Relaxed structures from a DFT study of interstitial H near the interface of amorphous HfO2 on amorphous SiO2

They can include metastable forms and reference structures, such as a clean host or a free molecule. Learned potentials proposed many of the starting structures, and made any amorphous part.

A periodic cell (HHf40O150Si35, charge +1), relaxed in r2SCAN:
226
Lattice="11 0 0 0 11 0 0 0 24.3671" pbc="T T T"
Hf 3.336 10.741 0.13
Si 7.878 2.445 0.263
O 6.932 3.784 0.282
Hf 8.058 7.373 0.258
O 1.117 3.26 0.604
O 6.892 1.298 0.904
Hf 4.534 7.697 0.894
O 1.371 7.772 1.006
O 9.227 2.815 1.112
Hf 10.515 4.548 1.174
O 1.715 10.962 1.259
O 6.374 8.128 1.388
O 9.107 8.755 1.367
Hf 10.743 10.453 1.434
Hf 7.225 10.129 1.485
O 8.746 5.876 1.58
O 3.96 0.899 1.83
O 3.713 9.267 1.765
O 8.925 0.223 1.885
Hf 2.121 1.946 2.033
O 0.722 5.62 2.309
O 3.691 6.643 2.341
O 4.191 3.408 2.542
O 0.096 1.232 2.585
Hf 5.612 1.964 2.698
O 0.208 9.099 2.893
O 5.83 10.798 2.908
O 7.378 2.978 3.017
Hf 1.633 7.502 3.033
Hf 9.229 1.888 3.133
O 9.824 4.05 3.251
Hf 7.938 4.937 3.333
O 7.635 9.223 3.325
Hf 9.366 8.259 3.416
O 1.446 3.23 3.455
Hf 3.711 10.386 3.453
Hf 4.108 5.097 3.676
O 6.063 5.533 3.686
O 2.465 0.885 3.878
Hf 0.468 4.881 4.319
O 10.963 7.023 4.306
O 2.814 8.665 4.281
O 8.222 0.588 4.36
O 8.392 6.68 4.39
O 2.279 5.88 4.482
O 5.392 1.645 4.644
Hf 6.652 10.138 4.844
Hf 1.231 1.911 5.11
O 10.109 2.256 5.133
O 4.65 10.168 5.185
O 3.985 3.874 5.33
O 9.419 9.069 5.295
O 6.173 8.19 5.421
O 7.723 4.421 5.469
O 4.524 6.292 5.581
O 0.36 0.104 5.744
O 1.383 3.845 5.848
Hf 6.592 6.253 5.759
O 10.26 5.24 6.006
Hf 9.27 0.263 6.062
Hf 4.125 8.357 6.091
Hf 9.906 7.238 6.172
Hf 4.544 2.209 6.364
Hf 9.174 3.561 6.599
Hf 2.834 5.128 6.582
O 2.533 1.622 6.651
O 7.339 10.616 6.672
O 8.453 1.778 7.125
O 8.134 6.818 7.074
O 0.515 7.967 7.119
O 2.807 9.713 7.315
Hf 0.841 10.003 7.317
O 3.155 7.018 7.404
O 4.958 0.54 7.521
O 6.017 2.872 7.603
O 9.809 10.293 7.79
O 3.504 3.677 7.937
O 5.109 8.711 7.855
O 0.034 3.024 7.976
O 5.903 5.776 8.031
O 1.327 5.447 8.051
Hf 6.836 0.95 8.223
Hf 1.875 2.236 8.528
O 8.838 4.235 8.471
O 0.916 0.466 8.715
Hf 1.726 7.358 8.799
Hf 4.072 10.321 8.918
Hf 7.854 6.043 8.951
Hf 5.17 3.999 9.239
Hf 10.864 4.606 9.233
O 9.851 6.47 9.264
Hf 4.953 7.366 9.33
O 3.378 1.256 9.483
O 0.479 8.922 9.533
O 8.479 1.133 9.644
O 3.232 8.472 9.637
O 6.139 10.42 9.57
O 6.98 7.595 9.809
Hf 10.11 10.827 9.753
O 3.836 5.782 9.894
O 6.008 2.196 10.05
O 6.917 4.642 10.186
O 1.42 3.504 10.27
O 1.117 6.251 10.514
Hf 8.002 2.921 10.578
O 9.106 9.272 10.655
O 9.875 3.694 10.889
Hf 10.461 7.684 10.887
O 4.029 3.63 10.986
Hf 7.092 9.348 10.997
O 10.866 0.893 11.179
O 5.153 8.327 11.293
O 3.915 10.572 11.251
Hf 4.21 1.655 11.385
Hf 2.628 5.052 11.436
Hf 0.297 2.615 11.919
O 9.023 6.657 11.894
O 7.361 10.915 12.128
Si 4.214 9.308 12.211
O 2.405 1.906 12.36
O 7.864 2.46 12.44
O 0.398 7.963 12.564
O 5.439 1.571 12.899
Si 7.007 1.202 13.026
O 1.058 4.354 12.982
O 3.509 5.935 12.959
O 7.297 8.228 12.975
O 2.98 8.714 13.071
Si 8.437 7.078 13.317
O 5.256 9.762 13.406
O 0.348 1.915 13.799
Si 1.887 1.47 13.874
O 7.723 5.889 14.141
Si 0.101 7.663 14.114
Si 6.195 8.679 14.145
O 2.075 10.906 14.059
O 9.657 4.188 14.242
Si 4.318 6.077 14.342
O 9.492 7.832 14.297
Si 0.253 4.607 14.422
O 5.376 7.325 14.397
Si 2.366 9.387 14.43
O 7.441 0.927 14.553
O 5.045 4.645 14.601
O 0.462 6.189 14.623
O 2.782 2.27 14.935
O 1.008 8.697 14.952
Si 8.406 4.784 15.118
O 7.068 9.382 15.309
O 3.43 6.354 15.693
O 3.421 9.349 15.663
O 7.206 3.864 15.752
O 0.667 3.956 15.846
Si 7.586 10.888 15.752
Si 5.586 3.99 15.987
O 9.084 0.004 16.365
Si 3.34 2.102 16.44
O 4.891 2.568 16.366
O 9.154 5.487 16.368
O 3.045 0.597 16.929
O 0.19 1.548 16.92
O 6.606 0.321 16.953
Si 4.163 6.327 17.145
Si 3.295 10.028 17.127
Si 0.807 3.05 17.172
O 5.074 4.971 17.202
O 2.411 2.994 17.436
O 5.245 7.52 17.353
Si 9.908 0.763 17.537
Si 8.883 5.825 17.91
O 7.584 6.718 18.03
O 2.246 9.174 18.026
O 4.618 9.946 17.998
Si 6.085 10.493 18.214
O 3.06 6.594 18.31
O 9.062 1.892 18.384
O 0.045 3.592 18.518
O 10.139 6.64 18.501
Si 6.398 7.651 18.48
O 6.967 9.169 18.538
O 10.313 10.638 18.633
O 8.585 4.473 18.738
Si 9.561 3.257 19.126
Si 2.518 7.945 19.055
O 6.051 0.46 19.475
O 1.158 7.626 19.816
O 5.85 7.168 19.938
Si 10.601 7.274 19.9
Si 9.865 10.249 20.136
O 3.556 8.402 20.249
O 9.796 8.639 20.269
O 8.452 10.916 20.542
Si 7.017 0.625 20.729
O 9.466 3.158 20.764
O 7.067 2.217 20.937
Si 4.71 7.553 21.011
O 10.391 6.162 21.071
O 10.982 10.87 21.14
O 3.975 6.206 21.588
Si 8.166 3.072 21.739
O 6.293 10.939 21.994
H 2.256 9.958 22.084
O 7.473 4.486 22.198
O 5.432 8.425 22.198
Si 0.516 0.358 22.565
O 0.77 1.965 22.629
O 2.115 10.749 22.625
O 2.385 4.111 22.682
Si 10.545 6.418 22.66
Si 3.591 5.196 22.797
O 0.972 7.247 22.788
Si 6.171 9.674 22.953
O 8.431 2.222 23.112
O 4.905 4.332 23.129
O 9.299 7.289 23.146
Si 6.439 4.747 23.44
Si 1.815 2.827 23.525
O 10.601 5.14 23.654
O 3.146 8.669 23.751
O 7.527 9.299 23.75
O 10.713 10.756 23.804
O 3.16 6.228 24.035
O 6.402 6.276 23.96
Si 2.024 7.503 23.958
O 2.939 1.824 24.136
O 5.289 10.153 24.245

A periodic cell (HHf40O150Si35, charge -1), relaxed in r2SCAN:
226
Lattice="11 0 0 0 11 0 0 0 24.3671" pbc="T T T"
O 6.984 3.676 0.02
Si 7.95 2.375 0.169
Hf 7.896 7.338 0.188
Hf 3.258 10.815 0.207
O 1.123 3.389 0.636
O 7 1.263 0.924
Hf 4.14 7.634 0.926
O 9.251 2.797 1.081
O 1.923 7.423 1.117
O 6.134 8.084 1.147
Hf 10.787 10.285 1.09
O 1.522 0.264 1.246
Hf 10.471 4.594 1.2
O 9.042 8.696 1.325
Hf 7.246 10.097 1.465
O 8.602 5.853 1.575
O 3.511 9.421 1.85
O 9.069 0.134 1.874
O 3.949 0.943 1.881
Hf 2.186 2.125 2.072
O 0.524 5.77 2.391
O 4.202 3.411 2.51
Hf 5.635 1.964 2.685
O 3.694 6.739 2.678
O 0.24 9.017 2.725
O 5.852 10.799 2.925
O 0.189 1.578 2.982
O 7.366 2.995 2.997
Hf 9.239 1.857 3.08
Hf 1.681 7.549 3.141
O 7.558 9.084 3.237
O 9.779 4.068 3.286
Hf 7.887 4.952 3.318
Hf 9.38 8.253 3.342
O 1.639 3.521 3.472
Hf 3.731 10.485 3.515
Hf 4.005 5.042 3.721
O 5.99 5.433 3.777
O 2.521 1.009 3.924
O 8.192 0.549 4.313
Hf 0.369 4.995 4.357
O 8.386 6.667 4.378
O 10.928 7.134 4.413
O 2.755 8.789 4.433
O 5.305 1.689 4.616
O 2.186 5.951 4.629
Hf 6.702 10.025 4.815
Hf 1.103 1.992 4.977
O 9.975 2.287 5.215
O 9.271 9.116 5.236
O 4.725 10.156 5.223
O 3.877 3.874 5.402
O 6.145 8.125 5.435
O 7.671 4.415 5.527
O 0.276 0.141 5.644
O 4.455 6.275 5.643
Hf 6.508 6.185 5.778
O 1.24 3.853 5.877
Hf 9.191 0.337 6.047
O 10.177 5.313 6.07
Hf 4.093 8.353 6.089
Hf 9.796 7.317 6.175
Hf 4.432 2.165 6.333
O 2.414 1.609 6.622
Hf 9.129 3.591 6.616
Hf 2.728 5.149 6.608
O 7.29 10.63 6.665
O 8.05 6.813 7.099
O 0.426 8.039 7.139
O 8.352 1.816 7.154
Hf 0.817 10.077 7.191
O 2.761 9.698 7.338
O 4.876 0.527 7.534
O 3.119 7.025 7.466
O 5.893 2.857 7.595
O 9.792 10.296 7.738
O 5.062 8.719 7.878
O 10.975 3.037 8.048
O 3.39 3.675 7.98
O 1.234 5.502 8.074
O 5.83 5.748 8.051
Hf 6.759 0.944 8.206
Hf 1.817 2.236 8.485
O 8.783 4.215 8.537
O 0.869 0.445 8.669
Hf 1.64 7.416 8.793
Hf 4.002 10.313 8.927
Hf 7.786 6.021 8.958
Hf 5.099 3.982 9.229
Hf 10.814 4.624 9.275
O 9.768 6.469 9.326
Hf 4.882 7.353 9.32
O 3.303 1.247 9.494
O 8.42 1.093 9.636
O 0.403 8.938 9.612
O 6.082 10.416 9.583
O 3.168 8.471 9.671
Hf 10.086 10.776 9.71
O 6.913 7.57 9.825
O 3.799 5.764 9.926
O 5.952 2.177 10.045
O 6.848 4.614 10.195
O 1.383 3.532 10.295
Hf 7.974 2.903 10.535
O 1.073 6.283 10.538
O 9.038 9.248 10.647
O 9.833 3.686 10.927
Hf 10.406 7.675 10.925
O 3.983 3.616 11.011
Hf 7.036 9.337 10.983
O 10.821 0.888 11.127
O 5.107 8.305 11.298
O 3.871 10.56 11.26
Hf 4.188 1.644 11.363
Hf 2.592 5.051 11.439
Hf 0.271 2.592 11.893
O 9.009 6.627 11.983
Si 4.164 9.285 12.2
O 7.32 10.871 12.163
O 2.369 1.866 12.336
O 7.832 2.428 12.405
O 0.336 8.004 12.607
O 5.407 1.552 12.896
Si 6.975 1.188 13.017
O 1.024 4.344 12.972
O 3.482 5.885 13.01
O 7.26 8.205 12.995
O 2.924 8.674 13.041
Si 8.406 7.08 13.382
O 5.196 9.738 13.407
Si 1.859 1.427 13.842
O 0.329 1.901 13.786
O 2.002 10.858 14.032
Si 0.053 7.665 14.147
Si 6.152 8.674 14.146
O 7.722 5.903 14.25
O 9.647 4.175 14.303
Si 0.246 4.594 14.413
Si 4.319 6.039 14.372
O 5.348 7.313 14.416
O 9.453 7.853 14.363
Si 2.323 9.347 14.402
O 7.412 0.94 14.557
O 5.089 4.624 14.62
O 0.42 6.18 14.621
O 2.811 2.181 14.891
O 0.99 8.665 14.994
Si 8.427 4.789 15.2
O 7.032 9.398 15.297
O 3.418 9.303 15.593
Si 7.643 10.876 15.721
O 7.242 3.839 15.805
O 0.738 3.935 15.806
O 3.466 6.291 15.751
Si 5.619 3.931 15.991
O 9.194 10.953 16.214
O 4.96 2.473 16.287
Si 3.408 2.02 16.38
O 9.182 5.473 16.458
O 0.307 1.481 16.812
O 3.111 0.533 16.912
O 6.807 0.303 17.028
Si 0.908 2.987 17.096
Si 3.361 9.959 17.067
O 5.067 4.843 17.236
Si 4.21 6.233 17.198
Si 10.01 0.696 17.41
O 2.509 2.946 17.364
O 5.336 7.377 17.418
O 4.759 9.847 17.793
Si 8.962 5.762 18.026
O 2.337 9.118 17.995
O 9.167 1.841 18.226
O 7.616 6.561 18.229
Si 6.185 10.395 18.187
O 3.115 6.536 18.353
O 0.178 3.5 18.458
O 7.054 9.066 18.511
O 10.388 10.584 18.527
O 10.194 6.628 18.587
Si 6.45 7.561 18.58
O 8.745 4.375 18.815
Si 9.713 3.125 19.072
Si 2.602 7.918 19.068
O 6.03 0.298 19.488
O 1.256 7.592 19.836
Si 10.697 7.28 19.976
O 5.893 7.197 20.057
Si 9.977 10.29 20.072
O 3.645 8.46 20.197
O 9.972 8.695 20.3
O 8.503 10.841 20.419
Si 7.077 0.547 20.672
O 9.707 2.873 20.683
O 7.237 2.136 20.773
O 0.06 0.079 20.999
Si 4.715 7.62 21.092
O 10.458 6.219 21.168
Si 8.382 2.877 21.633
O 3.929 6.333 21.664
O 7.811 4.339 21.979
O 6.392 10.991 22
O 5.373 8.555 22.247
H 2.251 10.086 22.156
Si 0.552 0.593 22.451
O 0.89 2.181 22.574
O 5.169 4.237 22.58
O 2.12 10.938 22.597
O 2.551 4.254 22.816
Si 3.884 5.206 22.847
Si 10.532 6.536 22.767
O 8.539 2.052 23.038
O 0.938 7.324 23.005
Si 6.107 9.789 23.01
Si 6.655 4.623 23.094
O 9.282 7.436 23.173
O 6.732 6.15 23.5
O 10.604 0.071 23.615
Si 1.897 2.984 23.578
O 10.485 5.212 23.713
O 2.983 8.827 23.795
O 7.465 9.386 23.795
O 2.971 1.957 24.23
O 4.018 5.96 24.248
Si 1.393 8.338 24.221
O 5.205 10.403 24.207

A periodic cell (HHf40O150Si35, net moment 1 μB), relaxed in r2SCAN:
226
Lattice="11 0 0 0 11 0 0 0 24.3671" pbc="T T T"
O 6.993 3.788 0.05
Hf 3.331 10.886 0.148
Si 7.885 2.43 0.182
Hf 8.007 7.403 0.156
O 1.11 3.345 0.628
O 6.873 1.343 0.89
Hf 4.261 7.658 0.987
O 9.193 2.836 1.098
O 1.908 7.526 1.078
O 1.651 0.138 1.239
Hf 10.475 4.564 1.188
O 6.216 8.058 1.2
O 9.028 8.836 1.33
Hf 7.161 10.107 1.446
Hf 10.693 10.569 1.387
O 8.696 5.982 1.635
O 3.602 9.412 1.786
O 8.856 0.245 1.911
O 3.941 0.967 1.895
Hf 2.123 2.036 2.055
O 0.621 5.694 2.347
O 4.152 3.439 2.564
O 3.706 6.741 2.641
O 0.036 1.286 2.666
Hf 5.595 1.992 2.699
O 0.204 9.032 2.704
O 5.823 10.819 2.925
O 7.33 3.039 3.007
Hf 9.155 1.912 3.127
Hf 1.647 7.525 3.118
O 9.765 4.074 3.266
Hf 7.902 4.996 3.322
Hf 9.328 8.233 3.314
O 7.534 9.117 3.254
O 1.403 3.305 3.476
Hf 3.699 10.455 3.48
Hf 4.07 5.084 3.75
O 6.023 5.503 3.77
O 2.431 0.943 3.899
Hf 0.395 4.931 4.346
O 10.917 7.087 4.335
O 8.155 0.588 4.356
O 8.366 6.688 4.415
O 2.743 8.748 4.375
O 5.305 1.683 4.637
O 2.206 5.9 4.574
Hf 6.661 10.064 4.818
Hf 1.157 1.944 5.091
O 10.034 2.271 5.151
O 9.324 9.109 5.205
O 4.675 10.155 5.199
O 3.894 3.865 5.388
O 6.139 8.148 5.445
O 7.689 4.422 5.514
O 4.475 6.272 5.644
O 0.302 0.114 5.701
Hf 6.541 6.215 5.806
O 1.29 3.851 5.88
Hf 9.212 0.284 6.046
O 10.201 5.288 6.034
Hf 9.823 7.298 6.142
Hf 4.093 8.355 6.098
Hf 4.477 2.186 6.371
Hf 9.143 3.574 6.609
Hf 2.756 5.133 6.618
O 2.459 1.613 6.653
O 7.301 10.607 6.67
O 8.399 1.788 7.131
O 8.092 6.829 7.104
O 0.444 7.999 7.121
O 2.772 9.705 7.338
Hf 0.814 10.031 7.261
O 3.104 7.026 7.435
O 4.906 0.524 7.538
O 5.951 2.855 7.614
O 9.782 10.279 7.76
O 5.071 8.703 7.873
O 10.998 3.021 8.015
O 3.435 3.665 7.976
O 5.867 5.756 8.044
O 1.263 5.47 8.078
Hf 6.794 0.929 8.212
Hf 1.837 2.226 8.537
O 8.806 4.22 8.5
O 0.874 0.448 8.697
Hf 1.663 7.386 8.803
Hf 4.032 10.306 8.935
Hf 7.82 6.026 8.965
Hf 5.128 3.981 9.25
Hf 10.826 4.602 9.264
O 9.802 6.452 9.326
Hf 4.912 7.349 9.336
O 3.332 1.236 9.503
O 8.438 1.103 9.637
O 0.425 8.925 9.571
O 6.11 10.404 9.579
O 3.19 8.457 9.664
Hf 10.084 10.788 9.732
O 6.942 7.571 9.826
O 3.824 5.754 9.914
O 5.969 2.174 10.065
O 6.881 4.615 10.196
O 1.393 3.507 10.286
O 1.098 6.267 10.539
Hf 7.978 2.895 10.568
O 9.065 9.246 10.659
O 9.844 3.675 10.913
Hf 10.429 7.67 10.924
O 3.999 3.609 11.011
Hf 7.059 9.33 11.002
O 10.825 0.88 11.153
O 5.129 8.297 11.297
O 3.902 10.553 11.258
Hf 4.208 1.636 11.389
Hf 2.606 5.043 11.448
Hf 0.277 2.589 11.912
O 9.024 6.629 11.965
O 7.344 10.884 12.148
Si 4.19 9.278 12.206
O 2.378 1.864 12.338
O 7.847 2.432 12.434
O 0.362 7.983 12.6
O 5.43 1.542 12.917
Si 7 1.178 13.04
O 1.043 4.337 12.973
O 3.503 5.892 12.988
O 7.282 8.203 12.996
O 2.948 8.671 13.04
Si 8.427 7.07 13.374
O 5.231 9.731 13.403
Si 1.871 1.424 13.849
O 0.338 1.892 13.793
O 2.023 10.855 14.023
Si 0.077 7.653 14.145
O 7.736 5.89 14.229
Si 6.174 8.663 14.155
O 9.659 4.168 14.279
Si 0.256 4.585 14.418
Si 4.33 6.036 14.361
O 5.366 7.303 14.409
O 9.476 7.839 14.352
Si 2.345 9.345 14.401
O 7.467 0.905 14.562
O 5.086 4.615 14.604
O 0.442 6.169 14.623
O 2.812 2.193 14.893
O 1.009 8.661 14.984
Si 8.431 4.769 15.181
O 7.052 9.375 15.312
O 3.441 9.307 15.589
O 3.456 6.292 15.721
O 7.236 3.828 15.784
O 0.726 3.917 15.813
Si 7.651 10.855 15.751
Si 5.613 3.93 15.983
O 4.949 2.479 16.296
O 9.182 10.916 16.306
Si 3.397 2.026 16.388
O 9.188 5.439 16.443
O 3.087 0.533 16.896
O 0.284 1.476 16.852
O 6.759 0.305 17.01
Si 0.891 2.983 17.117
Si 3.343 9.962 17.064
O 5.063 4.86 17.216
Si 4.183 6.236 17.179
O 2.493 2.943 17.377
O 5.288 7.398 17.412
Si 9.998 0.696 17.479
O 4.72 9.863 17.829
Si 8.937 5.764 17.998
O 2.297 9.108 17.957
O 7.587 6.572 18.146
Si 6.156 10.408 18.187
O 9.136 1.854 18.257
O 3.066 6.522 18.316
O 0.155 3.512 18.471
Si 6.433 7.57 18.545
O 7.034 9.078 18.493
O 10.159 6.649 18.557
O 10.4 10.634 18.639
O 8.723 4.399 18.827
Si 2.567 7.912 19.031
Si 9.688 3.145 19.086
O 6.022 0.317 19.486
O 1.227 7.592 19.823
Si 10.669 7.276 19.949
O 5.91 7.199 20.035
O 3.642 8.448 20.127
Si 9.942 10.275 20.156
O 9.927 8.67 20.323
O 8.462 10.827 20.478
Si 7.042 0.556 20.689
O 9.678 2.889 20.702
O 7.202 2.145 20.8
Si 4.698 7.62 21.03
O 10.431 6.177 21.121
O 10.977 10.996 21.186
Si 8.349 2.899 21.643
O 3.902 6.327 21.584
O 7.793 4.374 21.973
O 6.325 10.995 22.008
O 5.331 8.534 22.224
Si 0.522 0.566 22.586
O 0.93 2.157 22.567
O 5.173 4.314 22.624
Si 10.581 6.413 22.716
O 2.115 0.027 22.759
O 2.552 4.279 22.829
Si 3.865 5.263 22.812
O 1.066 7.089 22.928
Si 6.112 9.743 22.97
O 8.488 2.092 23.062
Si 6.668 4.703 23.102
O 9.477 7.439 23.235
O 6.799 6.236 23.491
Si 1.917 2.995 23.574
O 10.465 5.102 23.664
O 2.871 8.975 23.673
O 7.485 9.339 23.728
O 10.598 0.177 23.826
Si 1.506 8.16 24.037
O 3.016 1.998 24.237
O 3.969 6.11 24.167
H 0.364 9.075 24.221
O 5.272 10.291 24.257

A periodic cell (HHf40O150Si35, charge +1), relaxed in HSE06:
226
Lattice="11 0 0 0 11 0 0 0 24.3671" pbc="T T T"
O 6.99 3.728 0.062
Si 7.915 2.415 0.228
Hf 8.058 7.369 0.16
Hf 3.329 10.805 0.214
O 0.651 8.892 0.423
O 1.208 3.26 0.528
O 6.939 1.3 0.934
Hf 4.317 7.645 0.895
O 1.598 0.333 1.142
O 9.263 2.825 1.069
Hf 10.581 4.635 1.149
O 6.236 8.027 1.208
O 9.022 8.735 1.422
O 8.729 5.851 1.519
Hf 7.227 10.082 1.49
Hf 10.829 10.433 1.48
O 8.977 0.194 1.852
O 3.956 0.901 1.867
O 3.404 9.313 1.877
Hf 2.207 2.11 2.064
O 0.657 5.856 2.281
O 4.118 3.39 2.528
O 3.447 6.724 2.467
Hf 5.617 1.971 2.707
O 0.105 1.274 2.861
O 5.814 10.798 2.93
O 7.348 3.017 2.975
O 0.213 9.132 2.97
Hf 9.215 1.884 3.102
O 9.804 4.104 3.218
Hf 7.899 4.968 3.255
Hf 1.658 7.607 3.266
O 7.53 9.136 3.299
O 1.424 3.397 3.396
Hf 9.316 8.26 3.415
Hf 3.72 10.463 3.514
Hf 4.029 5.108 3.689
O 5.987 5.511 3.652
O 2.491 0.986 3.886
O 8.194 0.569 4.325
Hf 0.379 4.967 4.325
O 8.354 6.671 4.346
O 10.925 7.099 4.393
O 2.755 8.763 4.472
O 5.302 1.684 4.624
O 2.194 5.964 4.572
Hf 6.664 10.082 4.857
Hf 1.116 1.95 5.022
O 10.005 2.308 5.149
O 4.682 10.164 5.221
O 3.881 3.892 5.315
O 9.286 9.084 5.295
O 7.669 4.433 5.441
O 6.149 8.162 5.464
O 4.475 6.291 5.574
O 0.289 0.149 5.716
Hf 6.544 6.216 5.75
O 1.281 3.872 5.803
O 10.187 5.293 6.01
Hf 9.202 0.325 6.07
Hf 9.841 7.294 6.215
Hf 4.122 8.369 6.151
Hf 4.445 2.213 6.359
O 2.424 1.647 6.617
Hf 9.112 3.606 6.591
Hf 2.754 5.149 6.593
O 7.3 10.656 6.676
O 8.38 1.827 7.131
O 8.072 6.8 7.071
O 0.467 8.029 7.122
Hf 0.814 10.067 7.28
O 3.155 7.013 7.45
O 2.768 9.71 7.358
O 4.889 0.566 7.531
O 5.923 2.892 7.584
O 9.789 10.319 7.767
O 3.432 3.683 7.927
O 5.08 8.744 7.898
O 0.002 3.062 7.989
O 1.261 5.503 8.027
O 5.858 5.779 8.04
Hf 6.767 0.986 8.227
Hf 1.823 2.251 8.516
O 8.806 4.259 8.479
O 0.867 0.482 8.707
Hf 1.679 7.407 8.796
Hf 4.033 10.335 8.948
Hf 7.805 6.047 8.96
Hf 5.121 4.009 9.239
Hf 10.828 4.635 9.242
O 9.804 6.497 9.263
Hf 4.908 7.366 9.341
O 3.325 1.269 9.492
O 8.431 1.141 9.633
O 0.433 8.944 9.558
O 6.102 10.452 9.58
O 3.194 8.476 9.662
Hf 10.073 10.83 9.743
O 6.936 7.605 9.804
O 3.823 5.771 9.918
O 5.971 2.213 10.031
O 6.874 4.639 10.18
O 1.384 3.534 10.27
O 1.087 6.272 10.495
Hf 7.972 2.922 10.577
O 9.066 9.278 10.647
O 9.84 3.706 10.887
Hf 10.418 7.69 10.895
O 3.986 3.631 10.998
Hf 7.055 9.358 10.994
O 10.809 0.917 11.16
O 3.893 10.576 11.245
O 5.127 8.332 11.281
Hf 4.175 1.661 11.386
Hf 2.605 5.068 11.454
Hf 0.269 2.627 11.907
O 8.984 6.651 11.892
O 7.347 10.899 12.15
Si 4.181 9.302 12.195
O 2.36 1.886 12.342
O 7.84 2.444 12.432
O 0.361 7.912 12.576
O 5.423 1.56 12.88
Si 6.986 1.193 13.031
O 1.041 4.359 12.975
O 3.5 5.906 13.001
O 7.273 8.212 12.971
O 2.929 8.705 13.014
Si 8.406 7.059 13.32
O 5.223 9.74 13.39
Si 1.84 1.433 13.847
O 0.324 1.942 13.79
O 1.941 10.861 13.986
Si 0.065 7.622 14.125
Si 6.174 8.675 14.135
O 7.725 5.863 14.154
O 9.663 4.176 14.284
O 9.462 7.802 14.302
Si 0.259 4.579 14.432
Si 4.339 6.048 14.368
O 5.373 7.316 14.399
Si 2.299 9.363 14.37
O 7.409 0.93 14.563
O 5.08 4.621 14.598
O 0.442 6.16 14.651
O 2.802 2.148 14.903
O 0.975 8.659 14.946
Si 8.412 4.775 15.147
O 7.053 9.394 15.283
O 3.389 9.343 15.557
O 7.233 3.818 15.741
O 3.502 6.308 15.748
Si 7.655 10.867 15.724
O 0.719 3.911 15.83
Si 5.617 3.916 15.96
O 9.207 10.95 16.204
O 4.958 2.464 16.262
Si 3.413 2.013 16.389
O 9.11 5.479 16.421
O 0.316 1.458 16.836
O 3.132 0.537 16.947
O 6.834 0.281 17.043
Si 3.369 9.961 17.045
Si 0.914 2.964 17.118
O 5.083 4.821 17.213
Si 4.246 6.218 17.193
Si 10.01 0.679 17.41
O 2.514 2.941 17.368
O 5.395 7.331 17.428
O 4.783 9.803 17.727
Si 8.967 5.724 17.998
O 2.361 9.115 17.98
O 9.17 1.81 18.243
Si 6.181 10.37 18.178
O 3.152 6.534 18.344
O 7.676 6.564 18.321
O 0.192 3.453 18.494
O 10.248 6.547 18.513
O 7.052 9.056 18.542
O 10.355 10.558 18.532
Si 6.48 7.541 18.603
O 8.761 4.339 18.792
Si 2.62 7.912 19.04
Si 9.718 3.092 19.077
O 5.991 0.268 19.488
O 1.252 7.593 19.77
Si 10.709 7.233 19.888
Si 9.901 10.209 20.04
O 5.907 7.179 20.076
O 3.649 8.435 20.196
O 9.919 8.614 20.228
O 8.445 10.775 20.444
Si 7.022 0.496 20.679
O 9.674 2.829 20.699
O 7.196 2.08 20.841
O 10.949 10.962 21.048
O 10.48 6.184 21.108
Si 4.715 7.594 21.077
Si 8.357 2.836 21.645
O 3.919 6.317 21.662
O 7.843 4.305 22.031
O 6.34 10.94 22.021
O 5.379 8.491 22.277
Si 0.542 0.416 22.451
O 1.079 1.938 22.491
O 5.214 4.285 22.618
O 1.038 7.515 22.626
Si 10.662 6.597 22.663
O 2.616 4.17 22.778
Si 3.892 5.2 22.84
O 1.712 10.329 22.871
Si 6.138 9.715 23.014
O 8.524 2.016 23.093
Si 6.693 4.666 23.124
O 9.431 7.476 23.157
H 9.633 0.777 23.496
Si 2.022 2.845 23.487
O 6.815 6.188 23.536
Si 1.548 8.74 23.5
O 10.423 0.218 23.666
O 10.765 5.356 23.706
O 7.514 9.354 23.791
O 3.124 8.684 23.872
O 3.144 1.82 24.044
O 3.958 5.986 24.242
O 5.271 10.25 24.296
